Relaxed point defects in Bi3SbTe6 (R3m)

Each is one defect in a periodic cell, named by the atoms that it adds and removes. Nearby atoms may have rearranged, and its site needn't be the most stable one. Unless it was free, the lattice is the bulk crystal's, which may come from another functional.

One interstitial Bi atom (Bi22Sb7Te42, charge -3), relaxed in r2SCAN+rVV10:
71
Lattice="-8.7318 -7.5619 0 2.1829 -11.3429 0 0 -2.5206 20.9051" pbc="T T T"
Bi -4.391 -7.546 0.014
Bi -4.331 -15.124 0.127
Bi -0.036 -7.476 0.061
Bi -6.553 -11.267 0.183
Bi -2.127 -11.334 0.214
Bi -2.182 -3.687 0.228
Bi 2.121 -11.315 0.31
Te -6.565 -13.869 1.837
Te -2.18 -6.324 1.846
Te -4.442 -9.974 1.901
Te -6.471 -6.239 1.892
Te -2.164 -13.879 1.983
Te -0.079 -9.986 1.958
Te 0.009 -2.478 2.015
Te -6.498 -16.396 4.571
Te -4.337 -12.607 4.577
Te 0.012 -12.609 4.602
Te -6.523 -8.81 4.604
Te -2.166 -8.829 4.603
Te -4.29 -5.082 4.59
Te 0.04 -5.039 4.582
Bi -6.549 -18.908 6.317
Bi -4.321 -15.133 6.296
Bi -6.521 -11.333 6.317
Bi -2.185 -11.331 6.327
Bi -4.35 -7.575 6.34
Bi 0.036 -7.557 6.296
Bi -2.156 -3.786 6.325
Te -4.357 -17.688 8.347
Te -6.443 -13.876 8.316
Te -2.165 -13.87 8.39
Te -4.349 -10.093 8.43
Te -0.014 -10.07 8.361
Te -2.137 -6.354 8.372
Te 0.026 -2.512 8.371
Bi -4.394 -5.108 10.301
Bi 0.119 -5.117 10.291
Bi -6.538 -16.403 10.373
Bi -4.323 -12.62 10.449
Bi 0.035 -12.551 10.352
Bi -6.551 -8.855 10.451
Bi -2.164 -8.843 10.479
Te -2.103 -3.839 11.876
Te -4.355 -15.191 12.101
Te 0.065 -7.564 12.145
Te -6.558 -18.866 12.155
Te -6.55 -11.374 12.172
Te -2.154 -11.378 12.21
Te -4.396 -7.573 12.159
Bi -0.306 -14.956 15.011
Te -2.129 -7.121 15.042
Te -3.21 -13.872 15.294
Te -8.171 -9.667 15.288
Te -6.702 -13.742 15.424
Te 0.087 -10.25 15.425
Te -4.202 -17.578 15.481
Te -4.329 -10.167 15.484
Sb -0.532 -5.322 16.47
Sb 0.465 -12.73 16.841
Sb -2.288 -16.037 17
Sb -2.118 -9.096 17.093
Sb -6.574 -16.349 17.215
Sb -6.323 -8.606 17.153
Sb -4.696 -12.498 17.301
Te -0.004 -7.583 19.017
Te -6.407 -18.845 19.091
Te -4.475 -15.057 19.149
Te -2.188 -11.53 19.052
Te -4.145 -7.43 19.062
Te -6.754 -11.207 19.151
Te 0.014 -15.048 19.269

One interstitial Bi atom (Bi22Sb7Te42, charge +2, atomic moments summing to 0.6 μB), relaxed in r2SCAN+rVV10:
71
Lattice="-8.7318 -7.5619 0 2.1829 -11.3429 0 0 -2.5206 20.9051" pbc="T T T"
Bi -4.409 -15.132 0.218
Bi -2.227 -11.359 0.219
Bi -4.388 -7.584 0.242
Bi -0.048 -7.552 0.17
Bi -2.232 -3.779 0.187
Bi -6.64 -11.341 0.256
Bi 2.118 -11.319 0.253
Te -6.606 -13.865 1.927
Te -2.252 -13.853 1.932
Te -4.41 -10.091 1.945
Te -0.057 -10.06 1.936
Te -6.588 -6.302 1.946
Te -2.225 -6.297 1.922
Te -0.084 -2.505 1.956
Te -6.497 -16.394 4.694
Te -4.339 -12.592 4.731
Te 0.015 -12.598 4.699
Te -6.506 -8.835 4.716
Te -2.148 -8.795 4.704
Te -4.316 -5.046 4.709
Te 0.05 -5.019 4.719
Bi -6.516 -18.923 6.384
Bi -4.331 -15.118 6.432
Bi -2.173 -11.298 6.412
Bi -4.335 -7.549 6.449
Bi 0.058 -7.535 6.391
Bi -2.174 -3.771 6.416
Bi -6.507 -11.329 6.475
Te -4.342 -17.664 8.452
Te -6.493 -13.875 8.484
Te -2.167 -13.832 8.459
Te -4.33 -10.073 8.51
Te 0.039 -10.069 8.499
Te -2.118 -6.306 8.455
Te 0.025 -2.515 8.509
Bi -4.33 -5.03 10.318
Bi -6.493 -16.406 10.528
Bi 0.002 -12.514 10.506
Bi -6.635 -8.862 10.504
Bi -2.071 -8.836 10.494
Bi 0.115 -5.105 10.498
Bi -4.322 -12.555 10.552
Te -4.305 -15.13 12.248
Te -4.347 -7.552 12.2
Te -2.135 -3.776 12.182
Te -6.566 -18.901 12.293
Te -6.543 -11.337 12.293
Te -2.164 -11.302 12.299
Te 0.096 -7.596 12.255
Sb -1.875 -16.555 14.112
Te -1.764 -6.554 15.265
Te -4.409 -10.081 15.425
Te -0.041 -10.12 15.448
Te -0.018 -2.525 15.41
Te -4.561 -17.661 15.509
Te -6.554 -13.835 15.457
Te -2.224 -13.73 15.482
Sb 0.02 -12.582 17.119
Sb -4.481 -12.532 17.143
Sb -2.254 -8.933 17.13
Sb -6.62 -8.844 17.117
Sb 0.035 -4.982 17.107
Sb -6.722 -16.348 17.151
Bi -2.351 -16.333 17.296
Te -6.593 -11.332 19.044
Te -6.594 -18.897 19.052
Te -4.482 -15.086 19.096
Te -0.024 -15.116 19.067
Te -2.227 -11.335 19.062
Te -4.409 -7.593 19.062
Te -0.082 -7.528 19.08

One interstitial Bi atom (Bi22Sb7Te42, charge -2, atomic moments summing to 0.5 μB), loosely relaxed in r2SCAN+rVV10:
71
Lattice="-8.7318 -7.5619 0 2.1829 -11.3429 0 0 -2.5206 20.9051" pbc="T T T"
Bi -4.416 -7.553 0.045
Bi -2.08 -11.358 0.141
Bi -6.461 -11.283 0.101
Bi -0.022 -7.449 0.062
Bi -4.314 -15.072 0.163
Bi 2.14 -11.298 0.207
Bi -2.133 -3.682 0.202
Te -6.552 -13.837 1.834
Te -2.166 -6.278 1.838
Te -4.359 -10.032 1.862
Te -0.036 -9.98 1.912
Te -6.495 -6.265 1.886
Te 0.072 -2.469 1.921
Te -2.114 -13.835 1.958
Te -6.472 -16.453 4.599
Te -4.321 -12.657 4.611
Te 0.041 -12.654 4.639
Te -6.496 -8.865 4.645
Te -2.129 -8.877 4.622
Te -4.281 -5.112 4.619
Te 0.061 -5.083 4.622
Bi -4.308 -15.18 6.333
Bi -2.165 -11.388 6.349
Bi 0.068 -7.613 6.325
Bi -6.521 -18.96 6.351
Bi -6.506 -11.388 6.365
Bi -4.315 -7.619 6.359
Bi -2.135 -3.835 6.363
Te -4.346 -17.73 8.388
Te -6.432 -13.934 8.359
Te -2.141 -13.92 8.419
Te -0.011 -10.15 8.396
Te -2.09 -6.413 8.394
Te 0.036 -2.581 8.405
Te -4.325 -10.133 8.45
Bi -4.343 -5.186 10.309
Bi -6.553 -16.491 10.391
Bi 0.047 -12.642 10.425
Bi 0.13 -5.17 10.357
Bi -4.307 -12.67 10.473
Bi -6.527 -8.914 10.471
Bi -2.145 -8.916 10.528
Te -2.087 -3.931 11.979
Te -4.345 -15.283 12.051
Te -6.538 -18.928 12.193
Te -6.523 -11.414 12.208
Te -4.386 -7.626 12.184
Te 0.052 -7.612 12.204
Te -2.142 -11.439 12.254
Bi -0.707 -14.433 14.989
Te -3.608 -13.921 15.014
Te -2.423 -6.786 15.243
Te -8.346 -9.637 15.325
Te -4.327 -17.633 15.422
Te -6.747 -13.67 15.406
Te 0.06 -10.067 15.412
Te -4.328 -10.073 15.501
Sb -0.454 -4.811 16.245
Sb -2.084 -16.37 16.841
Sb 0.266 -12.5 17.03
Sb -6.58 -16.288 17.183
Sb -4.604 -12.447 17.228
Sb -2.142 -8.936 17.151
Sb -6.369 -8.609 17.158
Te -4.329 -15.099 19.034
Te -2.159 -11.478 18.988
Te 0.023 -7.492 18.981
Te -6.395 -18.754 19.092
Te 0.041 -15.063 19.115
Te -6.689 -11.224 19.11
Te -4.198 -7.487 19.083

One interstitial Sb atom (Bi21Sb8Te42, charge +1), relaxed in r2SCAN+rVV10:
71
Lattice="-8.7318 -7.5619 0 2.1829 -11.3429 0 0 -2.5206 20.9051" pbc="T T T"
Bi -4.422 -15.115 0.099
Bi 2.059 -11.352 0.13
Bi -2.269 -11.343 0.104
Bi -4.401 -7.546 0.129
Bi -0.055 -7.538 0.104
Bi -2.253 -3.751 0.122
Bi -6.622 -11.345 0.153
Te -2.286 -13.833 1.84
Te -0.082 -10.059 1.835
Te -6.617 -6.298 1.813
Te -2.24 -6.287 1.841
Te -6.622 -13.853 1.854
Te -4.436 -10.043 1.856
Te -0.129 -2.486 1.881
Te -6.497 -16.389 4.608
Te -4.34 -12.591 4.635
Te 0.02 -12.6 4.624
Te -6.509 -8.826 4.626
Te -2.137 -8.809 4.62
Te -4.318 -5.045 4.629
Te 0.034 -5.013 4.64
Bi -6.51 -18.908 6.318
Bi -2.165 -11.32 6.341
Bi 0.051 -7.544 6.315
Bi -4.332 -15.115 6.353
Bi -6.505 -11.325 6.372
Bi -4.326 -7.557 6.36
Bi -2.177 -3.773 6.351
Te -4.304 -17.673 8.363
Te -6.485 -13.867 8.377
Te -2.167 -13.838 8.397
Te -4.337 -10.082 8.417
Te 0.035 -10.077 8.387
Te -2.126 -6.306 8.386
Te 0.043 -2.504 8.418
Bi -4.317 -5.037 10.35
Bi -6.462 -16.407 10.386
Bi 0.028 -12.537 10.431
Bi -6.585 -8.867 10.448
Bi -2.095 -8.863 10.401
Bi 0.1 -5.073 10.404
Bi -4.327 -12.593 10.481
Te -4.323 -7.57 12.15
Te 0.124 -7.609 12.095
Te -2.112 -3.764 12.113
Te -6.544 -18.882 12.2
Te -4.332 -15.133 12.169
Te -6.546 -11.347 12.22
Te -2.16 -11.324 12.217
Sb -3.832 -5.339 14.35
Te -1.458 -6.698 15.031
Te -4.403 -10.066 15.332
Te -0.036 -2.526 15.324
Te -4.601 -17.59 15.42
Te -6.529 -13.813 15.407
Te -2.253 -13.769 15.382
Te -0.037 -10.159 15.386
Sb -0.018 -12.636 17.045
Sb -2.217 -8.902 17.006
Sb -6.62 -8.818 17.035
Sb 0.034 -4.987 17.022
Sb -2.439 -16.372 17.116
Sb -6.726 -16.343 17.12
Sb -4.462 -12.515 17.073
Te -6.598 -11.299 18.94
Te -4.437 -7.551 18.936
Te -6.609 -18.897 18.955
Te -0.101 -15.143 18.964
Te -2.215 -11.315 18.974
Te -0.116 -7.509 19.006
Te -4.544 -15.042 19.056

One interstitial Sb atom (Bi21Sb8Te42, charge +3), relaxed in r2SCAN+rVV10:
71
Lattice="-8.7318 -7.5619 0 2.1829 -11.3429 0 0 -2.5206 20.9051" pbc="T T T"
Te -2.206 -13.838 1.583
Te -2.21 -6.296 1.57
Te 0.006 -2.533 1.571
Te -6.533 -13.881 1.698
Te -4.393 -10.083 1.677
Te -0.016 -10.047 1.701
Te -6.606 -6.317 1.711
Sb -2.188 -3.768 3.207
Te -6.525 -16.382 4.799
Te -4.389 -12.587 4.778
Te -2.17 -8.854 4.769
Te -6.503 -8.81 4.764
Te 0.021 -12.598 4.915
Te 0.009 -5.061 4.901
Te -4.376 -5.025 4.908
Bi -6.507 -11.273 6.536
Bi -2.263 -11.334 6.546
Bi -4.323 -7.626 6.537
Bi -6.427 -18.862 6.554
Bi -4.45 -15.035 6.575
Bi -0.022 -7.67 6.554
Bi -2.187 -3.774 6.858
Te -4.347 -17.645 8.566
Te -6.567 -13.84 8.576
Te -2.218 -13.844 8.627
Te -4.366 -10.074 8.557
Te -0.011 -10.102 8.573
Te -2.176 -6.336 8.622
Te 0.029 -2.502 8.625
Bi -6.547 -16.39 10.583
Bi -2.177 -16.397 10.655
Bi -4.414 -12.617 10.695
Bi -0.004 -12.615 10.656
Bi -2.155 -8.862 10.685
Bi -6.542 -8.79 10.699
Bi -0.015 -5.036 10.657
Te -6.559 -18.879 12.364
Te -4.391 -15.134 12.366
Te -2.197 -11.363 12.394
Te -6.59 -11.325 12.406
Te -4.355 -7.556 12.402
Te 0.007 -7.571 12.353
Te -2.214 -3.778 12.379
Te -4.327 -17.667 15.15
Te -6.531 -13.86 15.194
Te -2.188 -13.858 15.208
Te -4.365 -10.113 15.19
Te 0.007 -10.067 15.164
Te -2.147 -6.307 15.167
Te -0.015 -2.525 15.159
Sb -6.498 -16.372 16.775
Sb -2.165 -16.397 16.822
Sb -0.041 -12.571 16.794
Sb -6.552 -8.869 16.773
Sb -2.182 -8.814 16.818
Sb -0.013 -5.034 16.82
Sb -4.37 -12.604 16.901
Te -4.404 -7.578 18.748
Te 0.025 -7.579 18.746
Te -6.558 -18.902 18.822
Te -4.358 -15.149 18.797
Te -0.023 -15.087 18.75
Te -6.574 -11.344 18.807
Te -2.187 -11.316 18.8
Bi -2.181 -6.321 20.487
Bi -4.416 -17.726 20.83
Bi -6.462 -13.964 20.798
Bi -2.16 -13.75 20.816
Bi 2.134 -13.797 20.823
Bi -4.499 -10.129 20.819
Bi 0.082 -10.091 20.825

One interstitial Sb atom (Bi21Sb8Te42, charge +5), loosely relaxed in r2SCAN+rVV10:
71
Lattice="-8.7318 -7.5619 0 2.1829 -11.3429 0 0 -2.5206 20.9051" pbc="T T T"
Bi -4.316 -15.071 0.144
Bi 0.05 -7.571 0.149
Bi -4.331 -7.503 0.109
Bi -6.521 -11.347 0.156
Bi -2.244 -11.287 0.153
Bi -2.22 -3.784 0.245
Bi -6.49 -18.862 0.293
Te -6.554 -13.809 1.874
Te -2.177 -13.82 1.888
Te 0.008 -10.068 1.888
Te -4.383 -10.04 1.863
Te -6.517 -6.252 1.894
Te -2.189 -6.322 1.862
Te 0.017 -2.517 1.895
Te -6.515 -16.387 4.647
Te -4.385 -12.616 4.645
Te -2.171 -8.839 4.642
Te 0.037 -12.62 4.677
Te -6.535 -8.81 4.674
Te -4.326 -5.019 4.661
Te -0.015 -5.042 4.671
Bi -2.202 -11.37 6.306
Bi 0.019 -7.586 6.341
Bi -6.536 -18.919 6.422
Bi -4.391 -15.137 6.366
Bi -6.591 -11.32 6.383
Bi -4.357 -7.495 6.354
Bi -2.158 -3.762 6.431
Te -4.348 -17.644 8.432
Te -0.053 -10.113 8.425
Te -2.144 -6.322 8.448
Te -6.55 -13.875 8.454
Te -2.197 -13.865 8.494
Te -4.371 -10.06 8.452
Te -0.002 -2.505 8.451
Bi -6.733 -16.397 10.32
Bi -4.397 -12.37 10.437
Bi -4.242 -5.192 10.409
Bi -0.174 -12.742 10.466
Bi -6.515 -8.818 10.484
Bi -2.164 -8.823 10.529
Bi 0.012 -5.028 10.53
Te -4.386 -15.124 11.979
Te -6.62 -18.925 12.213
Te -6.569 -11.3 12.269
Te -2.207 -11.342 12.267
Te -4.351 -7.594 12.26
Te 0.004 -7.556 12.251
Te -2.22 -3.815 12.253
Te -5.172 -18.316 14.643
Sb -4.245 -15.632 14.683
Te -6.471 -13.908 15.349
Te -4.317 -10.099 15.308
Te -2.181 -6.251 15.342
Te -1.957 -13.725 15.389
Te -0.075 -10.012 15.404
Te 0.006 -2.604 15.376
Sb -6.498 -8.99 16.963
Sb -2.248 -8.769 17
Sb -1.983 -16.25 17.105
Sb -4.257 -12.523 17.083
Sb 0.117 -12.452 17.11
Sb -0.098 -4.997 17.064
Sb -6.748 -16.403 17.176
Te -6.547 -11.29 18.847
Te 0.001 -15.141 18.901
Te 0.057 -7.607 18.924
Te -6.51 -18.895 18.988
Te -4.353 -15.06 18.972
Te -2.148 -11.317 18.976
Te -4.367 -7.482 18.989

One interstitial Sb atom (Bi21Sb8Te42, charge -1), loosely relaxed in r2SCAN+rVV10:
71
Lattice="-8.7318 -7.5619 0 2.1829 -11.3429 0 0 -2.5206 20.9051" pbc="T T T"
Bi -4.373 -15.113 0.115
Bi -6.493 -11.334 0.135
Bi -4.345 -7.564 0.112
Bi -0.02 -7.59 0.128
Bi -6.55 -18.904 0.176
Bi -2.175 -11.376 0.154
Bi -2.177 -3.758 0.184
Te -6.574 -13.868 1.852
Te -2.173 -13.875 1.91
Te -4.366 -10.107 1.887
Te -0.03 -10.062 1.9
Te -6.533 -6.289 1.866
Te -2.191 -6.303 1.88
Te 0.041 -2.509 1.888
Te -6.475 -16.424 4.594
Te -4.313 -12.662 4.603
Te 0.05 -12.619 4.608
Te -6.479 -8.862 4.618
Te -2.128 -8.853 4.616
Te -4.292 -5.082 4.621
Te 0.062 -5.055 4.602
Bi -6.5 -18.933 6.323
Bi -4.314 -15.159 6.341
Bi -6.492 -11.373 6.343
Bi -2.148 -11.377 6.335
Bi -4.314 -7.597 6.346
Bi 0.064 -7.582 6.317
Bi -2.121 -3.803 6.336
Te 0.02 -10.12 8.332
Te -2.097 -6.315 8.331
Te -4.325 -17.718 8.38
Te -6.454 -13.921 8.366
Te -2.129 -13.895 8.383
Te -4.321 -10.12 8.405
Te 0.089 -2.551 8.368
Bi -4.31 -5.136 10.345
Bi -6.519 -16.476 10.39
Bi -4.295 -12.649 10.415
Bi 0.092 -12.631 10.359
Bi -2.101 -8.833 10.4
Bi 0.097 -5.098 10.364
Bi -6.487 -8.878 10.482
Te -2.09 -3.849 12.033
Te -4.345 -15.264 12.056
Te -2.068 -11.31 12.083
Te -6.519 -18.946 12.186
Te -6.501 -11.406 12.184
Te -4.3 -7.594 12.177
Te 0.057 -7.585 12.157
Te -3.43 -13.209 14.604
Sb -1.085 -14.473 15.114
Te -4.313 -17.597 15.387
Te 0.023 -10.137 15.388
Te -2.134 -6.453 15.444
Te -6.725 -13.817 15.481
Te -8.54 -10.027 15.455
Te -4.432 -9.94 15.485
Sb -2.077 -16.431 17.022
Sb 0.13 -12.642 17.009
Sb -6.552 -16.394 17.111
Sb -4.566 -12.493 17.091
Sb -2.139 -8.901 17.137
Sb -6.486 -8.684 17.114
Sb -0.055 -5.059 17.137
Te -4.34 -15.115 18.971
Te -2.19 -11.431 19.006
Te 0.009 -7.545 19.012
Te -6.507 -18.815 19.096
Te -0.02 -15.107 19.083
Te -6.634 -11.288 19.074
Te -4.287 -7.611 19.115

One interstitial Sb atom (Bi21Sb8Te42, charge -3), relaxed in r2SCAN+rVV10:
71
Lattice="-8.7318 -7.5619 0 2.1829 -11.3429 0 0 -2.5206 20.9051" pbc="T T T"
Bi -4.392 -7.546 -0.001
Bi -0.048 -7.493 0.043
Bi -4.319 -15.119 0.116
Bi -2.132 -11.342 0.199
Bi -6.555 -11.249 0.162
Bi -2.179 -3.694 0.223
Bi 2.123 -11.31 0.303
Te -6.569 -13.863 1.804
Te -2.173 -6.327 1.84
Te -4.444 -9.985 1.888
Te -6.477 -6.23 1.892
Te -2.157 -13.887 1.976
Te -0.096 -9.987 1.953
Te 0.018 -2.464 2
Te -6.502 -16.4 4.578
Te -4.329 -12.615 4.592
Te 0.016 -12.613 4.623
Te -6.52 -8.817 4.625
Te -2.17 -8.841 4.625
Te -4.286 -5.094 4.609
Te 0.035 -5.044 4.602
Bi -6.546 -18.905 6.332
Bi -4.328 -15.14 6.313
Bi -6.524 -11.346 6.331
Bi -2.182 -11.345 6.345
Bi 0.036 -7.567 6.316
Bi -2.16 -3.791 6.344
Bi -4.353 -7.579 6.365
Te -6.447 -13.89 8.339
Te -4.364 -17.683 8.38
Te -2.171 -13.882 8.417
Te -0.01 -10.081 8.391
Te -2.132 -6.363 8.395
Te 0.027 -2.522 8.388
Te -4.346 -10.106 8.452
Bi -4.386 -5.111 10.347
Bi 0.1 -5.116 10.324
Bi -6.543 -16.405 10.423
Bi 0.03 -12.579 10.394
Bi -4.332 -12.631 10.491
Bi -6.552 -8.856 10.476
Bi -2.163 -8.854 10.515
Te -2.107 -3.858 11.943
Te -6.559 -18.88 12.192
Te -4.353 -15.198 12.151
Te -6.558 -11.369 12.196
Te -2.16 -11.385 12.243
Te -4.397 -7.585 12.192
Te 0.046 -7.561 12.186
Te -2.182 -7.086 15.037
Sb -0.287 -14.935 15.056
Te -3.128 -13.792 15.271
Te -8.149 -9.718 15.275
Te -4.207 -17.553 15.415
Te -6.707 -13.74 15.352
Te 0.091 -10.255 15.367
Te -4.325 -10.154 15.45
Sb -0.533 -5.274 16.418
Sb 0.478 -12.749 16.804
Sb -2.279 -15.988 16.924
Sb -2.096 -9.097 17.053
Sb -6.305 -8.566 17.105
Sb -6.585 -16.341 17.162
Sb -4.727 -12.493 17.249
Te -6.405 -18.825 19.041
Te -2.21 -11.538 19.028
Te 0.009 -7.588 18.97
Te -4.131 -7.442 19.048
Te -4.481 -15.059 19.093
Te -6.753 -11.176 19.128
Te 0.015 -15.053 19.24

One interstitial Sb atom (Bi21Sb8Te42, charge +2, atomic moments summing to 0.6 μB), relaxed in r2SCAN+rVV10:
71
Lattice="-8.7318 -7.5619 0 2.1829 -11.3429 0 0 -2.5206 20.9051" pbc="T T T"
Bi -4.41 -15.131 0.116
Bi -2.233 -11.346 0.123
Bi 2.09 -11.323 0.134
Bi -4.394 -7.551 0.129
Bi -0.05 -7.544 0.089
Bi -2.246 -3.763 0.11
Bi -6.632 -11.337 0.165
Te -6.597 -13.86 1.84
Te -2.26 -13.85 1.845
Te -4.416 -10.064 1.844
Te -0.064 -10.057 1.843
Te -6.604 -6.296 1.837
Te -2.226 -6.284 1.833
Te -0.087 -2.497 1.862
Te -6.496 -16.398 4.613
Te -4.341 -12.594 4.645
Te 0.016 -12.605 4.623
Te -6.503 -8.841 4.632
Te -2.141 -8.809 4.628
Te -4.32 -5.049 4.63
Te 0.043 -5.025 4.637
Bi -6.513 -18.927 6.305
Bi -4.328 -15.125 6.346
Bi -2.174 -11.313 6.338
Bi 0.055 -7.539 6.314
Bi -2.177 -3.777 6.341
Bi -6.508 -11.334 6.387
Bi -4.332 -7.56 6.369
Te -4.326 -17.675 8.369
Te -6.496 -13.872 8.405
Te -2.166 -13.843 8.39
Te -4.327 -10.086 8.423
Te 0.042 -10.093 8.418
Te -2.118 -6.315 8.381
Te 0.025 -2.52 8.43
Bi -4.334 -5.039 10.28
Bi -6.474 -16.411 10.427
Bi 0.001 -12.52 10.433
Bi -6.624 -8.877 10.427
Bi -2.076 -8.853 10.408
Bi 0.106 -5.113 10.416
Bi -4.328 -12.58 10.484
Te -4.339 -7.563 12.132
Te 0.111 -7.615 12.149
Te -2.143 -3.787 12.13
Te -6.551 -18.898 12.206
Te -4.31 -15.139 12.172
Te -6.55 -11.349 12.216
Te -2.166 -11.317 12.224
Sb -3.95 -5.279 14.137
Te -1.629 -6.631 15.102
Te -4.402 -10.072 15.337
Te -0.025 -2.515 15.324
Te -4.529 -17.597 15.435
Te -6.554 -13.815 15.378
Te -2.263 -13.765 15.426
Te -0.033 -10.133 15.371
Sb 0.011 -12.604 17.04
Sb -2.241 -8.922 17.031
Sb -6.603 -8.817 17.034
Sb 0.022 -4.972 17.015
Sb -6.732 -16.326 17.083
Sb -4.486 -12.516 17.064
Sb -2.418 -16.291 17.186
Te -4.411 -7.545 18.936
Te -6.596 -18.89 18.955
Te -4.48 -15.075 19.001
Te -0.071 -15.13 18.962
Te -6.604 -11.307 18.955
Te -2.225 -11.323 18.981
Te -0.083 -7.518 18.988

One interstitial Sb atom (Bi21Sb8Te42, charge -2, atomic moments summing to 0.5 μB), relaxed in r2SCAN+rVV10:
71
Lattice="-8.7318 -7.5619 0 2.1829 -11.3429 0 0 -2.5206 20.9051" pbc="T T T"
Bi -4.412 -7.582 0.05
Bi -0.012 -7.433 0.047
Bi -4.32 -15.072 0.124
Bi -2.061 -11.368 0.122
Bi -6.451 -11.275 0.054
Bi 2.168 -11.294 0.191
Bi -2.125 -3.708 0.2
Te -6.556 -13.825 1.801
Te -4.352 -10.096 1.843
Te -2.17 -6.287 1.842
Te -2.13 -13.849 1.929
Te -0.033 -9.979 1.888
Te -6.493 -6.248 1.864
Te 0.088 -2.472 1.885
Te -6.479 -16.457 4.603
Te -4.329 -12.682 4.624
Te -2.145 -8.894 4.632
Te -4.294 -5.113 4.645
Te 0.051 -5.089 4.632
Te 0.036 -12.665 4.657
Te -6.5 -8.873 4.656
Bi 0.055 -7.623 6.335
Bi -6.523 -18.963 6.366
Bi -4.333 -15.188 6.361
Bi -6.517 -11.401 6.38
Bi -2.179 -11.407 6.366
Bi -4.326 -7.631 6.373
Bi -2.141 -3.845 6.385
Te -4.35 -17.739 8.413
Te -6.475 -13.926 8.376
Te -2.15 -13.929 8.434
Te -0.019 -10.159 8.397
Te -2.101 -6.402 8.4
Te 0.037 -2.58 8.419
Te -4.343 -10.138 8.452
Bi -4.324 -5.177 10.348
Bi -6.567 -16.492 10.388
Bi 0.033 -12.657 10.446
Bi 0.069 -5.144 10.403
Bi -4.328 -12.681 10.473
Bi -6.533 -8.912 10.493
Bi -2.154 -8.912 10.528
Te -4.363 -15.293 12.057
Te -2.121 -3.899 12.091
Te -6.553 -18.913 12.193
Te -6.535 -11.421 12.224
Te -2.16 -11.419 12.237
Te -4.382 -7.628 12.203
Te 0.034 -7.618 12.214
Te -3.537 -13.713 14.847
Sb -0.853 -14.51 15.157
Te -8.378 -9.588 15.278
Te -2.356 -6.74 15.271
Te -4.258 -17.546 15.44
Te -6.678 -13.686 15.386
Te 0.035 -10.075 15.392
Te -4.339 -10.023 15.477
Sb -0.359 -4.753 16.239
Sb -1.964 -16.495 16.983
Sb 0.237 -12.525 17.004
Sb -2.112 -8.946 17.145
Sb -6.371 -8.584 17.098
Sb -6.551 -16.282 17.176
Sb -4.564 -12.432 17.185
Te 0.018 -7.474 18.943
Te -4.307 -15.097 18.96
Te -2.157 -11.482 18.965
Te -6.436 -18.759 19.057
Te 0.084 -15.084 19.091
Te -6.666 -11.214 19.064
Te -4.209 -7.569 19.122

One interstitial Te atom (Bi21Sb7Te43, charge +2), loosely relaxed in r2SCAN+rVV10:
71
Lattice="-8.7318 -7.5619 0 2.1829 -11.3429 0 0 -2.5206 20.9051" pbc="T T T"
Bi -6.55 -18.899 0.141
Bi 0.022 -7.543 0.141
Bi -4.336 -15.159 0.182
Bi -6.577 -11.328 0.159
Bi -4.325 -7.54 0.193
Bi -2.159 -3.8 0.158
Bi -2.166 -11.382 0.252
Te -2.183 -13.901 1.923
Te -6.556 -13.839 1.878
Te -4.391 -10.073 1.892
Te -0.002 -10.05 1.892
Te -6.546 -6.314 1.895
Te -2.158 -6.299 1.907
Te -0.01 -2.489 1.889
Te -6.546 -16.286 4.621
Te -0.014 -12.514 4.627
Te -6.54 -8.753 4.647
Te -2.177 -8.734 4.642
Te 0.008 -4.926 4.638
Te -4.363 -12.527 4.65
Te -4.363 -4.994 4.652
Bi -6.564 -18.805 6.337
Bi -4.375 -15.031 6.373
Bi -6.551 -11.258 6.374
Bi -2.189 -11.23 6.374
Bi -4.364 -7.485 6.387
Bi 0.001 -7.447 6.362
Bi -2.218 -3.684 6.355
Te -4.391 -17.574 8.399
Te -6.543 -13.777 8.417
Te -2.215 -13.752 8.396
Te -4.384 -10.002 8.441
Te -0.009 -9.927 8.385
Te -2.201 -6.194 8.406
Te -0.036 -2.414 8.389
Bi -6.49 -16.309 10.447
Bi -2.222 -16.236 10.402
Bi -0.039 -12.437 10.408
Bi -6.631 -8.748 10.446
Bi -2.211 -8.719 10.407
Bi -0.007 -4.888 10.407
Bi -4.4 -12.498 10.51
Te -4.467 -7.434 12.121
Te 0.036 -7.425 12.126
Te -2.226 -3.586 12.069
Te -6.595 -18.814 12.203
Te -4.378 -15.033 12.224
Te -6.594 -11.226 12.222
Te -2.208 -11.219 12.205
Te -2.149 -7.949 14.5
Te -2.121 -5.309 15.12
Te -4.324 -17.621 15.377
Te -6.518 -13.856 15.375
Te -2.226 -13.824 15.434
Te 0.063 -10.238 15.443
Te 0.096 -2.467 15.414
Te -4.352 -10.222 15.468
Sb -6.541 -16.391 17.046
Sb -2.252 -16.297 17.116
Sb -4.389 -12.714 17.111
Sb 0.056 -12.688 17.142
Sb -6.502 -8.751 17.08
Sb 0.154 -4.927 17.116
Sb -2.169 -9.098 17.206
Te -6.53 -18.889 18.982
Te -4.383 -15.166 19.006
Te 0.015 -15.154 19.021
Te -2.168 -11.479 19.047
Te -6.527 -11.293 19.03
Te -4.315 -7.551 18.982
Te -0.007 -7.553 18.971
